Relaxed structures: amorphous Zr77Ni23

A learned potential made each cell by melting and quenching, and DFT then relaxed it at 0 K.

A cell of the glass, with its volume free (23 Ni and 77 Zr atoms), relaxed in r2SCAN:
100
Lattice="12.6373 0 0 0 12.6373 0 0 0 12.6373" pbc="T T T"
Zr 6.213 12.038 0.033
Zr 10.807 4.872 0.078
Ni 10.518 10.145 0.073
Zr 11.305 1.656 0.256
Ni 5.131 9.274 0.254
Ni 5.758 5.246 0.4
Zr 1.749 0.817 0.588
Zr 9.542 7.858 0.55
Zr 1.269 5.711 1.03
Ni 0.547 3.215 1.202
Zr 9.298 11.99 1.301
Zr 8.542 2.557 1.36
Zr 4.476 1.097 1.619
Zr 7.438 9.673 1.675
Ni 1.781 10.968 1.716
Ni 3.627 5.531 1.903
Zr 12.545 9.126 1.859
Zr 5.535 7.209 2.147
Zr 8.35 5.48 2.182
Zr 4.313 10.502 2.314
Zr 5.77 3.736 2.502
Ni 10.148 9.582 2.565
Zr 12.044 12.139 2.581
Zr 11.242 6.616 2.684
Zr 2.538 3.133 2.833
Zr 11.244 3.633 2.827
Zr 2.51 7.777 3.014
Zr 6.958 0.127 3.126
Ni 0.243 1.83 3.553
Zr 2.337 0.222 3.753
Zr 9.731 1.289 3.962
Zr 8.468 7.914 4.038
Ni 6.631 10.18 3.976
Ni 6.757 5.7 4.272
Zr 0.839 5.174 4.451
Zr 1.735 10.206 4.489
Zr 4.101 5.306 4.603
Zr 9.297 11.029 4.62
Zr 4.917 1.744 4.768
Zr 11.774 8.689 4.825
Zr 10.051 5.441 5.045
Zr 4.947 8.152 4.953
Zr 7.872 3.365 5.169
Zr 4.712 11.373 5.238
Zr 12.125 12.295 5.516
Zr 2.445 2.782 5.923
Zr 11.967 2.727 5.978
Zr 7.176 0.452 6.261
Ni 12.06 6.413 6.314
Zr 2.03 7.439 6.333
Zr 7.09 9.465 6.397
Zr 7.418 6.185 6.693
Ni 10.68 10.469 6.768
Zr 2.106 12.123 6.826
Ni 3.053 5.181 6.998
Zr 5.408 3.657 7.09
Zr 9.798 7.988 7.148
Zr 9.646 1.227 7.266
Zr 0.337 9.607 7.577
Zr 3.984 9.755 7.622
Zr 9.874 4.579 7.825
Zr 4.58 0.567 7.879
Zr 0.746 4.625 7.863
Ni 7.657 2.943 8.13
Zr 4.82 6.859 8.065
Zr 8.793 11.064 8.324
Ni 6.197 11.1 8.378
Zr 12.057 12.101 8.624
Zr 2.015 1.92 8.845
Zr 12.113 6.967 8.825
Zr 7.319 8.278 9.059
Zr 11.6 2.444 9.215
Zr 3.489 4.506 9.529
Zr 2.352 7.822 9.515
Zr 7.165 0.703 9.648
Ni 5.318 2.627 9.6
Zr 6.707 5.032 9.719
Zr 2.252 11.374 9.924
Zr 10.669 9.472 10.018
Ni 11.559 4.843 10.233
Ni 0.552 9.489 10.221
Zr 9.459 6.499 10.295
Zr 5.006 9.963 10.485
Ni 0.511 0.771 10.736
Zr 9.102 3.187 10.666
Zr 10.094 12.581 10.68
Zr 3.967 0.984 11.041
Ni 1.47 5.884 11.014
Zr 0.893 3.442 11.293
Zr 8.063 10.257 11.308
Zr 4.047 6.659 11.758
Zr 12.266 7.533 11.826
Zr 6.896 7.399 11.935
Ni 8.274 0.895 12.055
Zr 6.345 2.795 12.059
Zr 12.63 11.249 12.106
Ni 8.103 4.977 12.253
Ni 3.506 11.414 12.426
Zr 3.575 3.62 12.598
Zr 2.42 9.07 12.569

A cell of the glass, with its volume free (23 Ni and 77 Zr atoms), relaxed in r2SCAN:
100
Lattice="12.6351 0 0 0 12.6351 0 0 0 12.6351" pbc="T T T"
Ni 2.207 1.636 0.417
Zr 11.627 2.181 0.398
Ni 1.43 9.158 0.73
Zr 8.517 6.54 0.867
Zr 7.628 11.529 0.918
Zr 4.247 8.896 1.003
Zr 4.201 12.619 1.038
Ni 8.75 1.506 1.231
Zr 4.302 3.069 1.221
Ni 0.202 5.094 1.163
Ni 2.703 5.179 1.26
Ni 6.801 8.934 1.453
Zr 11.695 7.363 1.582
Zr 9.536 9.365 1.635
Zr 0.928 12.571 1.59
Zr 7.409 3.646 1.724
Zr 10.41 12.419 1.919
Zr 5.418 6.142 2.15
Zr 1.217 3.212 2.363
Zr 10.487 4.082 2.413
Zr 2.09 7.251 2.626
Zr 2.586 10.459 2.793
Zr 6.222 0.974 2.913
Zr 12.149 10.152 2.969
Ni 9.778 6.482 3.108
Zr 5.66 10.744 3.233
Ni 7.677 5.358 3.472
Zr 3.067 1.189 3.713
Zr 7.5 8.042 3.74
Zr 12.085 1.269 3.891
Zr 3.591 4.405 3.923
Zr 8.882 1.801 3.995
Zr 8.614 11.04 4.037
Zr 12.55 5.768 4.068
Zr 4.388 8.386 4.167
Ni 1.098 11.642 4.542
Zr 6.132 3.244 4.567
Zr 10.471 8.258 4.676
Ni 11.539 3.468 4.953
Zr 9.427 4.863 5.341
Zr 0.958 8.873 5.276
Zr 11.176 11.523 5.635
Zr 1.466 3.569 5.713
Zr 6.16 6.233 5.676
Zr 3.603 11.341 5.695
Zr 2.55 6.427 5.77
Zr 6.792 0.245 5.852
Ni 8.769 9.605 6.171
Zr 6.217 9.679 6.304
Zr 0.987 0.713 6.456
Zr 4.04 1.608 6.578
Zr 10.323 1.768 6.735
Zr 12.152 5.95 6.944
Zr 7.248 3.111 7.072
Ni 1 10.678 7.144
Zr 4.322 4.411 7.19
Zr 8.948 7.246 7.288
Zr 3.282 8.805 7.424
Ni 12.157 3.294 7.469
Zr 11.154 9.304 7.602
Ni 0.878 8.091 7.747
Zr 8.876 11.586 7.795
Ni 7.298 5.494 7.912
Zr 9.67 4.415 8.646
Zr 1.819 2.591 8.734
Zr 5.829 12.177 8.657
Zr 11.72 12.153 8.675
Ni 5.285 2.055 8.781
Zr 2.725 11.795 8.773
Zr 5.289 6.79 8.851
Zr 2.052 6.011 9.098
Zr 7.277 9.182 9.106
Ni 4.811 9.836 9.115
Zr 8.229 1.503 9.353
Ni 12.553 4.686 9.464
Ni 3.801 3.997 9.702
Zr 11.497 7.056 9.687
Zr 11.384 2.352 9.918
Zr 0.581 9.593 9.855
Zr 6.43 4.01 10.036
Zr 9.982 9.81 10.325
Zr 8.493 6.575 10.385
Ni 7.847 11.522 10.51
Zr 3.368 8.421 10.689
Zr 3.825 1.441 10.829
Zr 0.796 0.511 11.023
Zr 9.953 0.093 11.491
Zr 5.611 10.806 11.499
Zr 1.374 3.713 11.587
Zr 8.948 3.312 11.664
Zr 3.998 5.468 11.722
Zr 6.165 7.633 11.73
Zr 11.066 5.082 11.906
Ni 8.089 9.23 11.893
Zr 2.558 11.063 11.881
Zr 6.624 1.377 12.032
Ni 10.495 7.875 12.012
Zr 1.118 6.969 12.074
Ni 6.53 5.04 12.391
Zr 12.015 10.415 12.611

A cell of the glass, with its volume free (23 Ni and 77 Zr atoms), relaxed in r2SCAN:
100
Lattice="12.6366 0 0 0 12.6366 0 0 0 12.6366" pbc="T T T"
Ni 6.068 11.797 0.285
Zr 2.622 11.997 0.581
Zr 9.894 11.919 0.655
Zr 9.611 2.101 1.049
Zr 7.432 9.771 0.993
Zr 5.627 1.733 1.103
Zr 12.613 1.136 1.174
Zr 7.58 4.289 1.194
Zr 4.549 4.747 1.284
Zr 9.129 7.171 1.39
Zr 4.682 8.138 1.449
Zr 1.913 6.22 1.542
Zr 12.138 8.345 1.748
Ni 1.229 3.838 1.814
Zr 10.808 4.662 2.011
Ni 6.637 6.691 2.162
Zr 2.134 9.55 2.237
Ni 12.333 11.041 2.32
Zr 4.76 11.459 2.537
Zr 2.773 1.828 2.581
Zr 7.693 12.587 2.733
Zr 10 9.971 3.146
Ni 6.024 4.395 3.292
Ni 10.489 7.256 3.546
Zr 10.689 0.41 3.626
Ni 2.137 7.44 3.76
Zr 1.406 12.151 3.85
Zr 5.317 1.908 3.929
Zr 8.447 2.838 3.858
Zr 12.556 2.84 3.869
Zr 4.62 6.65 3.998
Zr 6.978 8.977 4.148
Zr 2.805 4.381 4.246
Zr 0.037 6.048 4.178
Zr 8.087 6.071 4.23
Ni 6.283 11.481 4.593
Zr 0.417 9.23 4.771
Zr 3.761 9.469 5.008
Zr 10.413 4.68 5.437
Zr 8.897 11.296 5.505
Ni 0.102 0.969 5.72
Zr 2.481 1.89 5.849
Zr 5.979 4.234 5.796
Zr 10.264 8.038 5.861
Zr 4.367 12.274 5.934
Zr 7.34 1.16 6.091
Zr 11.438 11.174 6.322
Zr 2.248 6.796 6.397
Zr 10.54 1.795 6.518
Ni 7.863 8.319 6.576
Ni 4.838 2.106 6.742
Ni 8.5 3.478 6.694
Ni 3.606 4.419 6.712
Zr 0.631 4.113 6.814
Zr 5.289 7.538 6.819
Zr 1.651 11.443 6.949
Ni 11.873 6.37 7.107
Zr 6.742 10.523 7.089
Ni 2.661 9.178 7.281
Zr 8.039 5.894 7.474
Zr 0.091 8.823 7.905
Ni 6.2 3.549 8.242
Zr 0.364 1.334 8.32
Ni 3.138 0.392 8.399
Zr 9.429 9.63 8.41
Zr 9.025 12.619 8.479
Ni 2.545 5.361 8.613
Zr 4.542 10.523 8.643
Zr 10.887 4.155 8.735
Zr 5.974 0.911 8.77
Zr 3.327 2.853 9.025
Zr 8.376 2.867 9.316
Zr 5.15 5.577 9.257
Zr 6.648 8.171 9.305
Zr 10.051 7.018 9.389
Zr 0.39 6.229 9.539
Zr 3.18 7.893 9.45
Zr 11.73 11.352 9.495
Ni 0.883 3.581 9.649
Ni 7.736 5.325 9.938
Zr 2.015 10.834 10.01
Ni 12.302 8.757 10.518
Zr 7.191 10.796 10.467
Ni 9.59 11.426 10.786
Zr 10.83 1.381 10.886
Zr 4.497 0.299 11.026
Zr 1.169 0.858 11.01
Zr 5.777 3.418 11.202
Zr 2.652 5.271 11.298
Zr 7.722 0.897 11.638
Zr 9.6 4.724 11.654
Ni 4.451 6.983 11.662
Zr 9.948 9.031 11.695
Zr 4.565 9.86 11.736
Zr 12.578 3.658 12.048
Zr 6.967 6.836 11.961
Zr 1.798 8.367 12.09
Zr 11.891 6.517 12.318
Zr 2.872 2.621 12.417
Zr 12.564 10.897 12.403

A cell of the glass, with its volume free (23 Ni and 77 Zr atoms), relaxed in r2SCAN:
100
Lattice="12.6322 0 0 0 12.6322 0 0 0 12.6322" pbc="T T T"
Zr 5.261 3.561 0.23
Zr 2.351 7.413 0.186
Ni 5.368 8.259 0.184
Ni 9.406 8.885 0.504
Zr 2.459 4.203 0.766
Ni 0.667 2.108 1.039
Zr 5.522 11.196 1
Ni 11.538 12.542 1.143
Zr 2.169 10.644 1.203
Zr 3.295 1.192 1.275
Zr 7.247 1.31 1.357
Zr 12.298 5.148 1.596
Zr 8.885 11.406 1.587
Zr 5.039 6.197 1.711
Zr 11.618 10.078 1.683
Ni 0.74 8.258 1.807
Zr 9.534 6.773 1.875
Zr 7.818 4.095 1.956
Zr 10.673 2.198 2.143
Zr 7.11 8.779 2.381
Zr 4.036 8.899 2.558
Zr 0.786 0.194 2.954
Ni 5.25 1.146 2.979
Ni 7.258 6.11 3.119
Zr 4.716 3.679 3.239
Ni 9.601 9.325 3.172
Zr 2.169 6.443 3.305
Zr 1.292 3.338 3.429
Zr 6.643 11.824 3.745
Zr 11.666 7.554 3.768
Zr 3.538 11.801 3.788
Zr 1.361 9.701 4.116
Zr 10.614 12.099 4.129
Ni 3.012 1.648 4.289
Zr 10.287 4.69 4.264
Zr 8.502 1.734 4.376
Ni 0.174 5.363 4.649
Zr 11.792 2.01 4.905
Zr 5.295 6.733 4.867
Zr 8.637 7.288 4.974
Zr 7.355 4.428 5.231
Ni 3.047 7.945 5.239
Zr 5.192 9.596 5.308
Zr 8.443 10.215 5.29
Zr 5.374 1.887 5.561
Zr 2.915 4.752 5.654
Zr 11.511 9.723 6.057
Zr 0.898 12.194 6.115
Ni 11.188 6.718 6.191
Ni 9.797 3.097 6.448
Zr 1.041 7 6.599
Zr 4.185 11.903 6.745
Zr 2.448 2.08 6.757
Zr 7.404 12.561 6.764
Zr 12.357 4.156 6.925
Ni 6.844 6.17 6.976
Zr 10.482 0.495 7.106
Ni 9.515 8.313 7.188
Zr 2.019 9.691 7.283
Zr 4.891 4.266 7.537
Zr 9.446 5.618 7.577
Zr 6.953 8.625 7.709
Zr 7.651 2.944 7.863
Zr 4.098 7.181 7.86
Zr 9.286 10.503 8.435
Ni 4.338 9.611 8.457
Zr 4.999 1.469 8.639
Zr 2.143 4.671 8.846
Zr 11.642 8.283 8.805
Zr 12.37 11.155 8.831
Zr 0.538 1.727 8.946
Zr 10.346 3.033 9.295
Zr 6.033 11.206 9.275
Zr 6.715 5.807 9.423
Zr 2.763 12.033 9.41
Zr 8.428 0.456 9.603
Zr 11.855 5.587 9.684
Zr 1.824 7.724 9.727
Ni 11.07 0.452 9.869
Ni 5.263 3.611 10.134
Ni 8.954 5.105 10.117
Ni 6.045 8.131 10.166
Zr 9.196 7.763 10.269
Zr 2.868 2.388 10.88
Zr 4.168 5.991 10.986
Zr 7.53 3.003 11.091
Zr 4.033 9.488 11.138
Ni 1.371 5.397 11.365
Zr 0.855 9.788 11.363
Zr 10.524 10.64 11.355
Zr 5.378 0.658 11.471
Zr 12.5 3.217 11.567
Zr 7.485 9.838 11.684
Zr 0.647 0.116 11.811
Ni 3.187 11.996 11.904
Ni 7.799 12.404 11.959
Zr 10.083 1.132 12.103
Zr 11.786 7.498 12.25
Zr 9.964 4.546 12.356
Zr 7.299 6.47 12.37

A cell of the glass, with its volume free (23 Ni and 77 Zr atoms), relaxed in r2SCAN:
100
Lattice="12.6374 0 0 0 12.6374 0 0 0 12.6374" pbc="T T T"
Zr 8.175 9.621 0.2
Zr 7.754 6.377 0.395
Zr 10.624 7.372 0.519
Zr 6.14 3.989 0.608
Zr 0.669 9.227 0.631
Zr 10.461 2.051 0.797
Zr 2.392 6.58 0.771
Zr 12.189 12.331 0.808
Zr 12.396 4.729 1.026
Ni 10.804 10.142 1.07
Zr 7.376 1.114 1.395
Zr 2.819 3.465 1.354
Zr 5.481 8.23 1.386
Zr 9.422 4.272 2.001
Ni 4.788 12.353 2.024
Ni 4.992 2.389 2.299
Zr 3.176 10.003 2.458
Zr 2.478 0.533 2.733
Zr 4.654 5.647 2.778
Zr 6.578 10.668 2.822
Zr 9.502 12.297 2.78
Zr 0.218 2.488 2.931
Ni 10.172 6.44 2.897
Ni 1.667 5.067 3.026
Zr 9.483 9.232 3.03
Ni 2.77 7.524 3.098
Zr 0.095 7.479 3.167
Zr 12.533 10.615 3.234
Ni 11.793 0.389 3.581
Ni 9.795 2.308 3.647
Zr 7.546 6.801 3.566
Zr 7.013 3.588 3.705
Zr 5.873 0.862 4.193
Zr 11.897 4.883 4.339
Zr 3.605 3.108 4.387
Zr 4.942 8.299 4.5
Ni 7.773 11.602 4.794
Zr 4.161 11.389 5
Ni 5.164 5.304 5.149
Zr 10.131 7.567 5.233
Zr 2.465 6.071 5.265
Zr 1.968 9.221 5.329
Ni 12.03 9.371 5.379
Zr 1.08 12.513 5.467
Zr 9.206 4.331 5.568
Zr 10.402 11.264 5.592
Zr 8.494 1.239 5.84
Zr 11.28 1.85 5.874
Zr 7.668 9.248 5.875
Zr 1.22 3.343 6.197
Zr 6.139 2.946 6.453
Zr 12.473 6.9 6.635
Ni 4.354 7.13 6.599
Zr 6.781 6.205 6.768
Zr 3.548 1.383 6.869
Zr 6.098 12.364 7.23
Ni 8.386 11.326 7.312
Zr 0.071 10.36 7.694
Zr 2.851 11.315 7.718
Zr 5.289 9.328 7.796
Zr 3.912 4.652 7.855
Zr 9.561 6.127 7.907
Zr 2.379 7.919 8.016
Zr 10.026 9.134 8.016
Zr 0.596 1.075 8.218
Zr 11.751 4.088 8.178
Ni 1.425 5.43 8.2
Zr 8.808 3.083 8.481
Ni 7.404 7.925 8.548
Zr 10.323 12.413 8.551
Ni 7.926 0.713 8.908
Ni 2.156 3.042 8.898
Ni 5.028 6.991 8.885
Zr 5.742 2.221 9.426
Ni 5.189 11.903 9.634
Zr 11.841 6.881 9.66
Zr 7.658 10.669 9.777
Zr 3.122 0.86 10.049
Zr 6.673 5.186 10.024
Zr 3.578 9.98 10.275
Zr 11.227 1.945 10.528
Zr 3.091 6.776 10.536
Zr 0.863 8.993 10.453
Zr 0.378 11.959 10.511
Zr 0.901 4.473 10.644
Zr 8.874 7.515 10.559
Zr 5.982 8.144 11.004
Zr 10.733 9.915 11.021
Ni 6.849 0.362 11.115
Zr 3.835 3.942 11.057
Zr 10.226 4.771 11.228
Zr 8.118 2.636 11.416
Zr 9.321 12.4 11.989
Ni 0.163 6.759 12.095
Zr 1.137 1.835 12.308
Zr 5.624 11.106 12.401
Zr 4.739 1.33 12.504
Ni 4.819 6.111 12.504
Ni 3.416 8.885 12.519
Zr 2.487 11.711 12.613

A cell of the glass, with its volume free (23 Ni and 77 Zr atoms), relaxed in r2SCAN:
100
Lattice="12.6311 0 0 0 12.6311 0 0 0 12.6311" pbc="T T T"
Zr 10.774 11.009 0.154
Zr 7.231 10.643 0.347
Zr 2.647 0.784 0.536
Zr 8.053 1.113 0.635
Ni 7.243 3.781 0.857
Zr 8.899 8.246 0.962
Zr 9.906 3.755 1.141
Zr 3.23 7.429 1.05
Zr 5.079 1.797 1.541
Zr 4.743 11.293 1.717
Zr 12.39 0.61 1.792
Zr 0.617 5.939 1.771
Zr 1.466 10.692 1.755
Zr 6.053 8.2 2.003
Zr 5.158 4.753 2.238
Ni 10.466 6.178 2.304
Zr 11.532 8.873 2.425
Zr 2.267 3.066 2.579
Zr 7.936 5.774 2.57
Zr 9.015 10.915 2.59
Ni 7.014 0.04 2.708
Zr 12.096 3.46 3.024
Ni 1.249 8.175 3.005
Zr 7.542 2.784 3.373
Ni 11.384 11.53 3.488
Zr 10.034 1.168 3.691
Zr 3.474 9.261 3.718
Zr 3.114 12.601 3.706
Zr 2.806 5.924 3.925
Zr 8.613 8.21 4.032
Zr 6.111 10.486 4.112
Zr 11.584 6.581 4.581
Zr 5.673 6.95 4.595
Zr 9.725 4.296 4.716
Zr 5.744 1.031 4.793
Zr 0.502 1.251 4.794
Zr 4.086 3.515 4.936
Zr 0.839 10.923 4.875
Zr 10.778 9.605 5.295
Zr 8.233 11.762 5.324
Zr 1.047 4.128 5.656
Zr 1.425 8.036 5.651
Zr 6.799 4.586 5.768
Ni 11.215 2.502 5.953
Ni 4.15 8.189 6.197
Zr 8.452 2.017 6.492
Zr 8.891 6.725 6.527
Zr 10.963 12.401 6.497
Zr 3.164 10.556 6.623
Zr 3.149 1.118 6.736
Zr 6.805 9.049 6.694
Zr 3.536 5.857 7.091
Ni 11.39 7.576 7.066
Ni 0.847 6.081 7.29
Zr 5.853 12.017 7.257
Ni 6.02 6.439 7.405
Ni 0.61 2.384 7.533
Zr 11.086 4.836 7.454
Ni 2.839 3.52 7.72
Zr 5.395 2.909 7.775
Zr 0.163 9.893 7.777
Ni 8.604 12.108 7.846
Zr 9.597 9.455 7.96
Ni 2.237 8.036 8.089
Zr 0.818 0.096 8.362
Zr 10.784 2.103 8.664
Zr 8.053 4.297 8.733
Zr 4.619 8.749 8.813
Ni 9.865 6.597 9.214
Zr 7.462 7.47 9.242
Ni 5.329 0.927 9.291
Zr 3.468 11.678 9.327
Zr 0.99 4.336 9.384
Zr 12.395 7.281 9.401
Zr 10.617 11.842 9.646
Zr 7.965 1.14 9.711
Zr 7.126 10.547 9.736
Zr 5.061 5.356 9.802
Ni 1.842 9.661 9.852
Zr 2.991 2.065 10.012
Ni 0.165 1.893 10.249
Ni 12.039 9.916 10.301
Zr 10.662 4.425 10.521
Zr 2.759 7.188 10.606
Zr 9.762 8.813 10.822
Zr 6.001 3.053 11.331
Ni 8.64 3.093 11.386
Zr 0.793 11.935 11.401
Ni 8.69 11.925 11.422
Zr 5.389 12.586 11.582
Ni 0.909 5.87 11.734
Zr 5.85 8.17 11.671
Zr 10.816 1.362 11.786
Zr 8.06 5.707 11.818
Zr 3.449 10.041 11.991
Zr 0.575 8.751 12.278
Zr 3.241 4.283 12.364
Zr 11.123 6.584 12.417
Zr 0.443 3.337 12.485
Ni 5.443 5.744 12.491
